Relaxed structures from a DFT study of Te on C's site in SiC (P63mc)

They can include metastable forms and reference structures, such as a clean host or a free molecule. Learned potentials proposed many of the starting structures, and made any amorphous part.

A periodic cell (C47Si48Te, charge +2), relaxed in HSE06:
96
Lattice="0 0 10.0772 9.2335 5.3309 0 0 10.6619 0" pbc="T T T"
Si 4.611 2.663 0.002
Si 0 5.337 0.002
Si 4.622 7.994 0.002
Te 9.231 5.33 1.799
C 1.576 2.733 1.889
C 4.607 2.66 1.891
C -0.001 5.341 1.891
C 3.077 5.33 1.875
C 6.076 5.329 1.89
C 1.579 7.929 1.889
C 4.625 7.991 1.891
C 7.655 8.065 1.89
C 3.155 10.66 1.889
C 6.155 10.663 1.875
C 7.653 13.26 1.89
Si 3.083 1.781 2.542
Si 4.553 4.431 2.521
Si 1.558 4.5 2.521
Si 3.116 7.06 2.521
Si 6.146 7.111 2.542
Si 4.676 9.762 2.521
Si 7.671 9.831 2.521
Si 6.113 12.39 2.521
Si 9.231 12.43 2.542
Si 7.344 4.241 2.665
Si 9.231 7.508 2.664
Si 1.885 9.572 2.664
C 3.071 1.773 4.427
C 4.602 4.436 4.412
C 1.539 4.457 4.413
C 3.089 7.099 4.412
C 6.16 7.105 4.427
C 4.629 9.767 4.412
C 7.692 9.788 4.412
C 6.142 12.43 4.412
C 9.232 12.445 4.427
C -0.001 1.824 4.479
C 7.652 4.419 4.479
C 1.579 9.75 4.479
Si 0 0 5.038
Si 4.613 2.663 5.048
Si 0 5.335 5.048
Si 4.619 7.994 5.048
Si 1.561 2.697 5.066
Si 3.078 5.331 5.051
Si 6.116 5.335 5.066
Si 1.555 7.961 5.066
Si 7.671 8.028 5.066
Si 3.116 10.665 5.066
Si 6.155 10.662 5.051
Si 7.678 13.292 5.066
C 0 0 6.949
C 1.549 2.69 6.927
C 4.617 2.666 6.931
C 0 5.33 6.93
C 3.078 5.33 6.933
C 6.128 5.328 6.926
C 1.555 7.974 6.926
C 4.616 7.997 6.93
C 7.684 8.021 6.926
C 3.104 10.659 6.927
C 6.155 10.662 6.933
C 7.678 13.306 6.926
Si 1.597 0.922 7.498
Si 7.638 6.253 7.497
Si 0 8.819 7.497
Si 0.001 3.561 7.558
Si 3.09 3.563 7.565
Si 6.15 3.551 7.558
Si 1.541 6.205 7.564
Si 4.604 6.226 7.565
Si 3.084 8.882 7.558
Si 6.144 8.894 7.565
Si 7.693 11.536 7.564
Si 4.631 11.557 7.565
C 1.59 0.918 9.379
C 7.645 6.249 9.379
C 0.001 8.828 9.379
Si 0 0.001 9.52
C 0.001 3.559 9.453
C 3.084 3.559 9.455
C 6.152 3.552 9.453
C 1.54 6.213 9.455
C 4.611 6.223 9.455
C 3.083 8.883 9.453
C 6.151 8.89 9.455
C 7.695 11.544 9.454
C 4.624 11.554 9.455
Si 1.542 2.689 10.061
Si 3.078 5.331 10.07
Si 6.134 5.322 10.061
Si 1.557 7.983 10.061
Si 7.692 8.02 10.061
Si 3.099 10.653 10.061
Si 6.155 10.662 10.07
Si 7.676 13.313 10.061

A periodic cell (C47Si48Te), relaxed in HSE06:
96
Lattice="0 0 10.0772 9.2335 5.3309 0 0 10.6619 0" pbc="T T T"
Si 1.548 2.678 0.003
Si 4.608 2.661 0.018
Si 3.079 5.332 0.013
Si 6.138 5.335 0.004
Si 1.546 7.979 0
Si 4.63 7.987 0.018
Si 7.681 8.013 0.001
Si 3.092 10.665 0.002
Si 6.156 10.664 0.013
Si 9.232 10.677 0.019
Si 7.688 13.313 0.004
C 1.586 2.734 1.889
C 4.608 2.662 1.898
C 3.078 5.331 1.894
C 6.078 5.335 1.894
C 1.564 7.91 1.877
C 4.631 7.985 1.894
C 7.639 8.063 1.883
Te 0.046 10.667 1.917
C 3.161 10.675 1.883
C 6.151 10.662 1.894
C 9.23 10.673 1.897
C 7.658 13.257 1.894
Si 3.08 1.779 2.519
Si 4.567 4.424 2.527
Si 1.541 4.493 2.533
Si 3.109 7.085 2.529
Si 6.152 7.108 2.519
Si 4.653 9.748 2.535
Si 7.682 9.815 2.527
Si 6.111 12.405 2.528
Si 9.231 12.432 2.52
Si 7.314 4.223 2.671
Si 9.225 7.611 2.686
Si 2.01 9.493 2.697
C 3.072 1.774 4.422
C 4.604 4.438 4.42
C 1.54 4.457 4.427
C 0.001 7.115 4.422
C 3.091 7.091 4.423
C 6.163 7.105 4.421
C 4.632 9.769 4.429
C 7.688 9.791 4.422
C 6.146 12.43 4.421
C 0 1.833 4.487
C 7.648 4.416 4.487
C 1.589 9.744 4.488
Si 0.002 0 5.025
Si 4.615 2.664 5.044
Si 4.621 7.993 5.045
Si 9.232 10.667 5.045
Si 1.56 2.694 5.069
Si 3.079 5.328 5.057
Si 6.121 5.335 5.067
Si 1.559 7.962 5.068
Si 7.675 8.029 5.068
Si 3.114 10.665 5.07
Si 6.155 10.664 5.057
Si 7.681 13.295 5.067
C 1.548 2.686 6.938
C 4.617 2.666 6.935
C 3.074 5.326 6.941
C 6.128 5.329 6.935
C 9.227 5.328 6.93
C 1.551 7.973 6.937
C 4.614 7.994 6.935
C 7.681 8.019 6.937
C 3.1 10.661 6.938
C 6.151 10.662 6.941
C 9.23 10.66 6.936
C 7.679 13.305 6.936
Si 1.577 0.91 7.51
Si 7.652 6.242 7.512
Si 9.232 14.169 7.511
Si -0.001 3.559 7.573
Si 3.088 3.561 7.578
Si 6.151 3.551 7.572
Si 1.54 6.202 7.576
Si 4.601 6.223 7.575
Si 3.082 8.882 7.573
Si 6.141 8.894 7.576
Si 7.691 11.536 7.576
Si 4.629 11.556 7.577
C 1.58 0.914 9.389
C 7.656 6.245 9.393
C 0.002 8.841 9.392
C 0.001 3.56 9.466
C 3.085 3.561 9.463
C 6.156 3.555 9.466
C 1.544 6.21 9.459
C 4.611 6.22 9.459
C 3.084 8.884 9.466
C 6.151 8.896 9.459
C 7.693 11.547 9.461
C 4.627 11.555 9.462
Si 0 0.002 9.634

A periodic cell (C47Si48Te, charge +1, net moment 1 μB), relaxed in HSE06:
96
Lattice="0 0 10.0772 9.2335 5.3309 0 0 10.6619 0" pbc="T T T"
Si 4.609 2.662 0.005
Si 4.625 7.991 0.005
Si 9.232 10.672 0.006
C 1.58 2.732 1.884
C 4.607 2.66 1.889
C 3.078 5.329 1.878
C 6.077 5.335 1.886
C 1.572 7.92 1.88
C 4.625 7.99 1.889
C 7.646 8.064 1.882
Te 0.016 10.665 1.862
C 3.157 10.667 1.882
C 6.153 10.663 1.878
C 9.232 10.671 1.89
C 7.658 13.258 1.886
Si 3.081 1.779 2.525
Si 4.561 4.427 2.519
Si 1.55 4.496 2.522
Si 3.112 7.069 2.519
Si 6.148 7.111 2.525
Si 4.666 9.758 2.522
Si 7.676 9.824 2.518
Si 6.113 12.399 2.519
Si 9.231 12.43 2.526
Si 7.319 4.227 2.667
Si 9.227 7.562 2.671
Si 1.941 9.536 2.674
C 3.071 1.774 4.42
C 4.602 4.437 4.411
C 1.539 4.456 4.414
C -0.001 7.114 4.419
C 3.089 7.096 4.412
C 6.16 7.105 4.419
C 4.629 9.768 4.414
C 7.69 9.789 4.411
C 6.144 12.43 4.411
C 7.65 4.417 4.48
C 9.232 7.159 4.479
C 1.582 9.747 4.479
Si -0.001 0 5.027
Si 4.614 2.664 5.04
Si 3.077 5.33 5.048
Si 4.619 7.994 5.041
Si 6.154 10.662 5.048
Si 9.232 10.666 5.041
Si 1.56 2.695 5.063
Si 6.118 5.335 5.061
Si 1.555 7.962 5.062
Si 7.672 8.028 5.062
Si 3.114 10.665 5.063
Si 7.679 13.294 5.061
C 1.549 2.688 6.928
C 4.617 2.666 6.927
C 3.075 5.329 6.931
C 6.128 5.329 6.927
C 9.23 5.33 6.933
C 1.553 7.974 6.927
C 4.615 7.996 6.928
C 7.682 8.02 6.927
C 3.102 10.66 6.928
C 6.153 10.662 6.931
C 9.231 10.661 6.928
C 7.678 13.305 6.927
Si 1.585 0.916 7.498
Si 7.646 6.247 7.499
Si -0.001 8.829 7.498
Si 0 3.56 7.561
Si 3.089 3.562 7.566
Si 6.15 3.551 7.56
Si 1.54 6.204 7.566
Si 4.602 6.225 7.566
Si 3.083 8.882 7.561
Si 6.142 8.894 7.566
Si 7.692 11.535 7.566
Si 4.63 11.557 7.566
C 1.584 0.915 9.38
C 7.652 6.247 9.381
C 0.001 8.835 9.38
C 0.001 3.559 9.455
C 3.084 3.559 9.454
C 6.154 3.554 9.455
C 1.542 6.213 9.453
C 4.611 6.222 9.453
C 3.083 8.883 9.455
C 6.151 8.892 9.453
C 7.694 11.546 9.453
C 4.624 11.554 9.454
Si 0 0.001 9.578
Si 1.544 2.683 10.066
Si 3.078 5.331 10.074
Si 6.137 5.329 10.066
Si 1.551 7.982 10.065
Si 7.687 8.015 10.065
Si 3.095 10.659 10.066
Si 6.156 10.663 10.074
Si 7.683 13.314 10.066

A periodic cell (C47Si48Te, charge +2), relaxed in DD-RSH-CAM:
96
Lattice="0 0 10.0772 9.2335 5.3309 0 0 10.6619 0" pbc="T T T"
Si 4.611 2.662 0.001
Si 0 5.338 0.001
Si 4.622 7.993 0.001
Te 9.231 5.33 1.821
C 1.575 2.733 1.89
C 4.606 2.659 1.891
C -0.001 5.341 1.891
C 3.077 5.33 1.872
C 6.075 5.33 1.89
C 1.579 7.928 1.89
C 4.625 7.991 1.891
C 7.654 8.066 1.89
C 3.155 10.66 1.89
C 6.154 10.663 1.872
C 7.653 13.26 1.89
Si 3.082 1.78 2.544
Si 4.551 4.431 2.52
Si 1.559 4.501 2.52
Si 3.117 7.058 2.52
Si 6.146 7.111 2.543
Si 4.677 9.762 2.52
Si 7.67 9.833 2.52
Si 6.113 12.389 2.52
Si 9.231 12.431 2.543
Si 7.336 4.237 2.67
Si 9.23 7.516 2.669
Si 1.89 9.568 2.669
C 3.071 1.774 4.429
C 4.602 4.436 4.411
C 1.538 4.457 4.411
C 3.089 7.1 4.411
C 6.16 7.104 4.428
C 4.628 9.766 4.411
C 7.692 9.788 4.411
C 6.142 12.431 4.411
C 9.232 12.445 4.428
C 7.652 4.418 4.483
C 9.232 7.155 4.483
C 1.579 9.75 4.483
Si -0.001 0 5.036
Si 4.613 2.664 5.046
Si -0.001 5.334 5.046
Si 3.077 5.331 5.048
Si 4.62 7.995 5.046
Si 6.155 10.662 5.049
Si 1.561 2.698 5.065
Si 6.115 5.334 5.065
Si 1.555 7.96 5.065
Si 7.671 8.029 5.065
Si 3.117 10.666 5.065
Si 7.677 13.291 5.065
C 0 0 6.948
C 1.55 2.692 6.927
C 4.617 2.666 6.93
C 0 5.33 6.93
C 3.078 5.331 6.931
C 6.126 5.327 6.926
C 1.557 7.973 6.926
C 4.616 7.997 6.93
C 7.683 8.023 6.926
C 3.107 10.658 6.927
C 6.156 10.662 6.931
C 7.676 13.304 6.926
Si 1.598 0.922 7.494
Si 7.637 6.253 7.493
Si 0.001 8.818 7.493
Si 0.001 3.561 7.558
Si 3.091 3.563 7.565
Si 6.15 3.55 7.558
Si 1.541 6.204 7.565
Si 4.603 6.226 7.565
Si 3.085 8.881 7.558
Si 6.144 8.894 7.565
Si 7.694 11.535 7.565
Si 4.632 11.557 7.565
C 1.59 0.918 9.377
C 7.646 6.249 9.376
C 0.001 8.828 9.376
Si 0 0.001 9.514
C 0.001 3.561 9.453
C 3.083 3.557 9.456
C 6.151 3.551 9.453
C 1.541 6.216 9.456
C 4.614 6.222 9.456
C 3.084 8.883 9.453
C 6.153 8.889 9.456
C 7.696 11.547 9.456
C 4.622 11.553 9.456
Si 1.539 2.687 10.062
Si 3.078 5.331 10.068
Si 6.137 5.32 10.062
Si 1.558 7.986 10.061
Si 7.694 8.018 10.062
Si 3.097 10.652 10.062
Si 6.156 10.662 10.068
Si 7.676 13.317 10.062

A periodic cell (C47Si48Te), relaxed in DD-RSH-CAM:
96
Lattice="0 0 10.0772 9.2335 5.3309 0 0 10.6619 0" pbc="T T T"
Si 1.548 2.678 0.003
Si 4.607 2.661 0.018
Si 3.079 5.332 0.012
Si 6.138 5.335 0.004
Si 1.546 7.979 -0.001
Si 4.631 7.987 0.019
Si 7.682 8.013 0.001
Si 3.093 10.665 0.002
Si 6.156 10.664 0.012
Si 9.232 10.677 0.019
Si 7.688 13.313 0.003
C 1.586 2.734 1.889
C 4.608 2.661 1.898
C 3.079 5.33 1.894
C 6.077 5.336 1.893
C 1.565 7.91 1.878
C 4.63 7.985 1.895
C 7.639 8.063 1.884
Te 0.042 10.666 1.915
C 3.162 10.675 1.884
C 6.152 10.663 1.894
C 9.23 10.673 1.897
C 7.659 13.256 1.894
Si 3.08 1.778 2.519
Si 4.567 4.423 2.527
Si 1.542 4.493 2.533
Si 3.109 7.083 2.529
Si 6.151 7.108 2.519
Si 4.654 9.749 2.534
Si 7.682 9.816 2.527
Si 6.111 12.405 2.528
Si 9.231 12.432 2.52
Si 7.31 4.221 2.673
Si 9.225 7.61 2.687
Si 2.005 9.496 2.696
C 3.072 1.774 4.422
C 4.604 4.439 4.42
C 1.541 4.457 4.427
C 0.002 7.116 4.422
C 3.092 7.091 4.423
C 6.164 7.105 4.421
C 4.632 9.769 4.428
C 7.688 9.791 4.421
C 6.146 12.43 4.421
C 0 1.834 4.488
C 7.648 4.415 4.489
C 1.589 9.744 4.488
Si 0.002 0 5.025
Si 4.615 2.664 5.043
Si 4.621 7.993 5.044
Si 9.232 10.667 5.045
Si 1.56 2.695 5.069
Si 3.079 5.328 5.057
Si 6.121 5.335 5.067
Si 1.559 7.962 5.068
Si 7.675 8.029 5.068
Si 3.114 10.665 5.07
Si 6.155 10.664 5.057
Si 7.68 13.295 5.067
C 1.548 2.686 6.937
C 4.616 2.665 6.935
C 3.073 5.326 6.941
C 6.128 5.329 6.935
C 9.227 5.328 6.931
C 1.551 7.973 6.937
C 4.614 7.994 6.935
C 7.681 8.019 6.937
C 3.1 10.66 6.938
C 6.151 10.661 6.941
C 9.23 10.66 6.936
C 7.679 13.305 6.935
Si 1.577 0.911 7.51
Si 7.652 6.242 7.512
Si 9.232 14.168 7.511
Si -0.001 3.559 7.573
Si 3.088 3.561 7.578
Si 6.151 3.551 7.571
Si 1.54 6.202 7.576
Si 4.601 6.223 7.576
Si 3.082 8.882 7.573
Si 6.141 8.894 7.576
Si 7.691 11.536 7.577
Si 4.629 11.556 7.578
C 1.581 0.914 9.389
C 7.656 6.246 9.393
C 0.002 8.841 9.391
C 0.002 3.56 9.466
C 3.085 3.561 9.463
C 6.156 3.555 9.466
C 1.545 6.211 9.46
C 4.611 6.22 9.46
C 3.085 8.884 9.466
C 6.152 8.896 9.459
C 7.694 11.547 9.461
C 4.627 11.555 9.462
Si 0.001 0.002 9.63

A periodic cell (C47Si48Te, charge +1, net moment 1 μB), relaxed in DD-RSH-CAM:
96
Lattice="0 0 10.0772 9.2335 5.3309 0 0 10.6619 0" pbc="T T T"
Si 4.609 2.662 0.005
Si 4.625 7.991 0.005
Si 9.232 10.672 0.006
C 1.581 2.733 1.884
C 4.607 2.66 1.889
C 3.078 5.329 1.878
C 6.076 5.335 1.885
C 1.573 7.919 1.88
C 4.625 7.99 1.89
C 7.646 8.064 1.882
Te 0.014 10.665 1.861
C 3.158 10.667 1.882
C 6.154 10.663 1.878
C 9.232 10.671 1.89
C 7.658 13.257 1.886
Si 3.081 1.779 2.526
Si 4.561 4.427 2.519
Si 1.551 4.496 2.521
Si 3.112 7.068 2.519
Si 6.147 7.111 2.526
Si 4.667 9.758 2.522
Si 7.676 9.824 2.518
Si 6.112 12.399 2.519
Si 9.231 12.43 2.526
Si 7.316 4.225 2.668
Si 9.227 7.562 2.672
Si 1.939 9.537 2.674
C 3.071 1.774 4.42
C 4.602 4.437 4.411
C 1.539 4.456 4.414
C -0.001 7.114 4.42
C 3.089 7.096 4.411
C 6.16 7.105 4.419
C 4.629 9.768 4.414
C 7.69 9.789 4.411
C 6.144 12.43 4.411
C 7.649 4.417 4.481
C 9.232 7.16 4.48
C 1.583 9.747 4.48
Si -0.001 0 5.026
Si 4.614 2.664 5.04
Si 3.077 5.33 5.048
Si 4.619 7.994 5.041
Si 6.154 10.662 5.048
Si 9.232 10.666 5.041
Si 1.56 2.696 5.063
Si 6.118 5.335 5.062
Si 1.556 7.962 5.062
Si 7.672 8.028 5.062
Si 3.114 10.665 5.063
Si 7.678 13.293 5.061
C 1.549 2.689 6.928
C 4.616 2.666 6.927
C 3.075 5.329 6.931
C 6.127 5.329 6.926
C 9.23 5.329 6.933
C 1.553 7.973 6.927
C 4.615 7.996 6.928
C 7.682 8.021 6.927
C 3.103 10.659 6.928
C 6.153 10.661 6.931
C 9.231 10.661 6.928
C 7.678 13.305 6.926
Si 1.586 0.916 7.498
Si 7.645 6.247 7.498
Si -0.001 8.829 7.498
Si 0 3.56 7.561
Si 3.089 3.562 7.567
Si 6.15 3.551 7.56
Si 1.54 6.203 7.566
Si 4.602 6.225 7.566
Si 3.083 8.882 7.561
Si 6.142 8.894 7.566
Si 7.692 11.535 7.566
Si 4.63 11.557 7.567
C 1.585 0.916 9.379
C 7.651 6.247 9.38
C 0.002 8.835 9.38
C 0.001 3.56 9.455
C 3.084 3.559 9.454
C 6.154 3.553 9.455
C 1.542 6.213 9.453
C 4.612 6.222 9.453
C 3.084 8.883 9.455
C 6.152 8.892 9.453
C 7.694 11.546 9.453
C 4.624 11.554 9.454
Si 0 0.001 9.575
Si 1.544 2.683 10.066
Si 3.079 5.331 10.074
Si 6.137 5.328 10.066
Si 1.552 7.982 10.065
Si 7.688 8.016 10.065
Si 3.095 10.659 10.065
Si 6.156 10.663 10.074
Si 7.682 13.314 10.066
